Relaxed point defects in SrCa2Zn (P4mm)

Each is one defect in a periodic cell, named by the atoms that it adds and removes. Nearby atoms may have rearranged, and its site needn't be the most stable one. Unless it was free, the lattice is the bulk crystal's, which may come from another functional.

One interstitial H atom (Ca16HSr8Zn8, net moment 0.9 μB), relaxed in r2SCAN with the lattice free:
33
Lattice="-7.6787 -7.6875 0 7.6787 0 -9.7511 15.3573 -15.3751 -19.5022" pbc="T T T"
Ca 15.36 -19.243 -25.612
Ca 19.226 -15.37 -25.594
Ca 13.444 -17.293 -22.732
Ca 17.295 -13.466 -22.698
Sr 11.496 -19.225 -19.503
Sr 11.545 -15.395 -19.503
Sr 11.545 -11.537 -19.503
Sr 15.36 -11.528 -19.523
Zn 9.598 -17.291 -17.5
Zn 9.633 -13.466 -17.53
Zn 13.458 -13.466 -17.549
Zn 13.443 -9.604 -17.5
Ca 7.681 -15.359 -15.876
Ca 7.681 -11.573 -15.876
Ca 11.547 -11.562 -15.843
Ca 11.493 -7.683 -15.843
Ca 5.766 -9.639 -12.981
Ca 9.596 -9.639 -12.981
Ca 5.746 -13.466 -12.947
Ca 9.494 -5.778 -12.841
H 7.681 -5.778 -11.465
Sr 3.817 -7.707 -9.751
Sr 7.681 -7.638 -9.839
Sr 7.681 -3.919 -9.839
Zn 1.904 -5.778 -7.798
Zn 5.729 -5.778 -7.778
Zn 1.919 -9.641 -7.748
Zn 5.764 -1.953 -7.749
Ca 0.002 -7.689 -6.11
Ca 3.815 -3.874 -6.092
Ca 1.918 -1.918 -3.23
Ca -1.81 -5.778 -3.09
Sr 0.002 -0.029 -0.021

One Sr vacancy (Ca24Sr11Zn12), relaxed in r2SCAN:
47
Lattice="-7.7058 0 9.7127 -11.5586 7.7058 0 -11.5586 -7.7058 0" pbc="T T T"
Sr -15.43 -3.812 0.013
Sr -7.678 -3.838 0.034
Sr -15.526 0 0.008
Sr -7.598 0 0.026
Sr -15.43 3.812 0.013
Sr -7.678 3.838 0.034
Sr -11.562 -4.173 0.077
Sr -19.615 0 0.084
Sr -3.485 0 0.076
Sr -11.562 4.173 0.077
Zn -13.451 -1.975 1.948
Zn -9.676 -1.981 1.943
Zn -13.451 1.975 1.948
Zn -9.676 1.981 1.943
Zn -17.441 -1.86 1.985
Zn -5.666 -1.886 1.964
Zn -17.441 1.86 1.985
Zn -5.666 1.886 1.964
Zn -13.668 -5.602 2.222
Zn -21.023 -2.086 2.23
Zn -21.023 2.086 2.23
Zn -13.668 5.602 2.222
Ca -23.13 0 3.212
Ca -15.384 0 3.633
Ca -11.562 0 3.618
Ca -7.726 0 3.588
Ca -19.194 -3.946 3.678
Ca -11.569 -3.802 3.693
Ca -15.479 -3.733 3.682
Ca -19.221 0 3.748
Ca -3.899 0 3.7
Ca -15.479 3.733 3.682
Ca -11.569 3.802 3.693
Ca -19.194 3.946 3.678
Ca -17.335 -5.791 6.509
Ca -25.072 -1.912 6.472
Ca -21.217 -1.936 6.49
Ca -9.618 -1.917 6.487
Ca -25.072 1.912 6.472
Ca -21.217 1.936 6.49
Ca -9.618 1.917 6.487
Ca -17.335 5.791 6.509
Ca -17.348 -1.945 6.621
Ca -13.441 -1.912 6.588
Ca -17.348 1.945 6.621
Ca -13.441 1.912 6.588
Sr -19.285 0 9.699

One Ca vacancy (Ca23Sr12Zn12), relaxed in r2SCAN:
47
Lattice="-7.7058 0 9.7127 -11.5586 7.7058 0 -11.5586 -7.7058 0" pbc="T T T"
Sr -15.418 -3.842 0.01
Sr -7.734 0.009 0.037
Sr -3.859 -0.01 0.01
Sr -7.734 3.844 0.037
Sr -15.405 0.001 0.081
Sr -11.56 0.003 0.092
Sr -11.56 3.85 0.092
Sr -15.405 3.852 0.081
Zn -21.191 1.926 1.887
Zn -13.471 -5.779 1.985
Zn -21.191 -1.923 2.018
Zn -17.338 -1.932 2.024
Zn -13.485 -1.923 2.025
Zn -9.633 -1.93 2.018
Zn -5.78 -1.921 2.024
Zn -17.345 1.926 2.019
Zn -5.783 1.926 2.026
Zn -13.485 5.776 2.025
Zn -13.483 1.926 2.079
Zn -9.641 1.926 2.059
Ca -11.545 -3.862 3.602
Ca -23.104 0.009 3.602
Ca -19.279 0.008 3.613
Ca -19.279 3.844 3.613
Ca -15.379 -3.864 3.66
Ca -19.267 -3.837 3.687
Ca -15.445 0.005 3.688
Ca -11.558 -0.02 3.708
Ca -7.709 -0.016 3.687
Ca -3.82 0.011 3.66
Ca -15.445 3.848 3.688
Ca -11.558 3.873 3.708
Ca -25.054 -1.933 6.55
Ca -17.328 -1.933 6.544
Ca -13.495 -1.919 6.55
Ca -24.86 1.926 6.545
Ca -13.563 1.926 6.547
Ca -9.636 1.926 6.549
Ca -17.328 5.786 6.544
Ca -17.262 -5.779 6.551
Ca -9.633 -2.088 6.554
Ca -21.192 -1.765 6.554
Ca -17.52 1.926 6.562
Sr -19.266 -3.833 9.692
Sr -15.382 -3.85 9.71
Sr -26.941 -0.003 9.71
Sr -19.266 7.686 9.692

One Zn vacancy (Ca24Sr12Zn11), relaxed in r2SCAN:
47
Lattice="-7.7058 0 9.7127 -11.5586 7.7058 0 -11.5586 -7.7058 0" pbc="T T T"
Sr -15.42 -3.85 0.025
Sr -11.576 -3.832 0.009
Sr -7.687 -3.833 0.009
Sr -19.245 -0.02 0.009
Sr -15.404 -0.004 0.032
Sr -11.551 0.003 0.042
Sr -7.715 0.005 0.037
Sr -3.861 -0.003 0.025
Sr -11.551 3.85 0.042
Sr -7.715 3.848 0.037
Sr -15.404 3.857 0.032
Sr -11.576 7.685 0.009
Zn -13.524 -5.779 2.012
Zn -21.19 -1.926 2.017
Zn -17.346 -1.922 2.009
Zn -13.477 -1.934 2.016
Zn -9.632 -1.927 2.017
Zn -5.787 -1.931 2.009
Zn -17.3 1.926 2.012
Zn -13.507 1.926 2.009
Zn -9.632 1.926 2.022
Zn -5.757 1.926 2.017
Zn -13.477 5.787 2.016
Ca -19.271 -3.855 3.654
Ca -15.417 -3.848 3.658
Ca -11.568 -3.839 3.665
Ca -23.127 -0.013 3.665
Ca -19.255 -0.014 3.665
Ca -15.406 -0.006 3.661
Ca -11.552 0.001 3.655
Ca -7.713 0.002 3.654
Ca -3.858 -0.005 3.658
Ca -19.255 3.867 3.665
Ca -15.406 3.859 3.661
Ca -11.552 3.852 3.655
Ca -17.335 -5.779 6.546
Ca -25.041 -1.929 6.548
Ca -21.191 -1.916 6.542
Ca -13.483 -1.924 6.548
Ca -9.632 -1.937 6.542
Ca -25.037 1.926 6.543
Ca -17.348 1.926 6.54
Ca -13.488 1.926 6.55
Ca -9.628 1.926 6.55
Ca -17.34 -1.93 6.551
Ca -21.191 1.926 6.596
Ca -17.34 5.782 6.551
